Relaxed crystal structures

Sr2NiSi (Amm2), relaxed in r2SCAN:
{"group": "Amm2", "cell": {"a": 4.353, "b": 4.924, "c": 10.133}, "sites": [["Ni", "2a", 0, 0, 0.05], ["Sr", "2a", 0, 0, 0.3732], ["Si", "2b", 0.5, 0, 0.9934], ["Sr", "2b", 0.5, 0, 0.674]]}
